Relaxed structures: Ag(111) on BaWO4(001) (scheelite structure)

The metal film is strained to fit the substrate, and the learned potential PET-MAD placed it. DFT then relaxed the substrate's upper half and the film's two nearest planes, with the rest of the film rigid.

The substrate's slab alone (12 Ba, 48 O and 12 W atoms), relaxed in r2SCAN+rVV10:
72
Lattice="5.6148 5.6148 0 -11.2295 5.6148 0 0 0 31.9377" pbc="T T F"
O -0.798 1.609 5.5
O -4.819 4.017 5.501
O 0.796 4.017 5.501
O -6.413 7.224 5.5
O -0.798 7.224 5.5
O -4.819 9.631 5.501
Ba -8.418 5.615 6.404
Ba -2.804 5.615 6.404
Ba 2.811 5.615 6.404
W -5.612 2.81 6.517
W 0.002 2.81 6.517
W -5.612 8.425 6.517
O 1.304 1.982 7.453
O -6.909 3.636 7.463
O -1.294 3.636 7.463
O -4.311 7.596 7.453
O 1.304 7.596 7.453
O -6.909 9.251 7.463
O -1.289 0.741 8.534
O -4.32 4.875 8.536
O 1.295 4.875 8.536
O -6.903 6.356 8.534
O -1.289 6.356 8.534
O -4.32 10.49 8.536
Ba -2.807 2.807 9.549
Ba 2.808 2.807 9.549
W -11.228 5.614 9.524
W -5.613 5.614 9.524
W 0.001 5.614 9.524
Ba -2.807 8.421 9.549
O 0.719 1.291 10.527
O -6.333 4.324 10.527
O -0.719 4.324 10.527
O -4.896 6.906 10.527
O 0.719 6.906 10.527
O -6.333 9.938 10.527
O -2.091 1.269 11.713
O -3.524 4.349 11.711
O 2.091 4.349 11.711
O -7.705 6.884 11.713
O -2.091 6.884 11.713
O -3.524 9.963 11.711
Ba -5.614 2.808 12.667
Ba 0.001 2.808 12.667
W -8.421 5.615 12.736
W -2.806 5.615 12.736
W 2.808 5.615 12.736
Ba -5.614 8.423 12.667
O -7.122 4.859 13.71
O -1.507 4.859 13.71
O 4.108 4.859 13.71
O -9.717 6.375 13.712
O -4.102 6.375 13.712
O 1.513 6.375 13.712
O -4.097 3.65 14.749
O 1.518 3.65 14.749
O -4.097 9.265 14.749
O -1.509 1.973 14.759
O -7.124 7.587 14.759
O -1.509 7.587 14.759
W -2.805 2.813 15.693
W 2.809 2.813 15.693
W -2.805 8.428 15.693
Ba 0.003 0.002 15.827
Ba -5.612 5.617 15.827
Ba 0.003 5.617 15.827
O -7.621 4.01 16.714
O -2.006 4.01 16.714
O 3.608 4.01 16.714
O -9.227 7.237 16.715
O -3.612 7.237 16.715
O 2.003 7.237 16.715

The strained film alone (52 Ag atoms), relaxed in r2SCAN+rVV10:
52
Lattice="5.6148 5.6148 0 -11.2295 5.6148 0 0 0 31.9377" pbc="T T F"
Ag 0.186 1.781 18.997
Ag -4.565 3.509 18.997
Ag -1.542 3.94 18.997
Ag 1.481 4.372 18.997
Ag 4.505 4.804 18.997
Ag -9.316 5.236 18.997
Ag -6.293 5.668 18.997
Ag -3.27 6.1 18.997
Ag -0.246 6.532 18.997
Ag 2.777 6.964 18.997
Ag -8.021 7.828 18.997
Ag -4.997 8.26 18.997
Ag -1.974 8.691 18.997
Ag -1.435 2.209 21.328
Ag 1.588 2.641 21.328
Ag -6.186 3.936 21.328
Ag -3.163 4.368 21.328
Ag -0.139 4.8 21.328
Ag 2.884 5.232 21.328
Ag -10.937 5.664 21.328
Ag -7.914 6.096 21.328
Ag -4.89 6.528 21.328
Ag -1.867 6.96 21.328
Ag 1.156 7.392 21.328
Ag -6.618 8.687 21.328
Ag -3.595 9.119 21.328
Ag -3.07 2.648 23.638
Ag -0.047 3.08 23.638
Ag 2.976 3.512 23.638
Ag -7.821 4.376 23.638
Ag -4.798 4.808 23.638
Ag -1.775 5.24 23.638
Ag 1.249 5.672 23.638
Ag 4.272 6.104 23.638
Ag -9.549 6.535 23.638
Ag -6.526 6.967 23.638
Ag -3.502 7.399 23.638
Ag -0.479 7.831 23.638
Ag -5.23 9.559 23.638
Ag 0.097 1.496 25.99
Ag -4.654 3.224 25.99
Ag -1.631 3.656 25.99
Ag 1.393 4.088 25.99
Ag 4.416 4.52 25.99
Ag -9.405 4.952 25.99
Ag -6.382 5.384 25.99
Ag -3.358 5.816 25.99
Ag -0.335 6.247 25.99
Ag 2.688 6.679 25.99
Ag -8.109 7.543 25.99
Ag -5.086 7.975 25.99
Ag -2.062 8.407 25.99
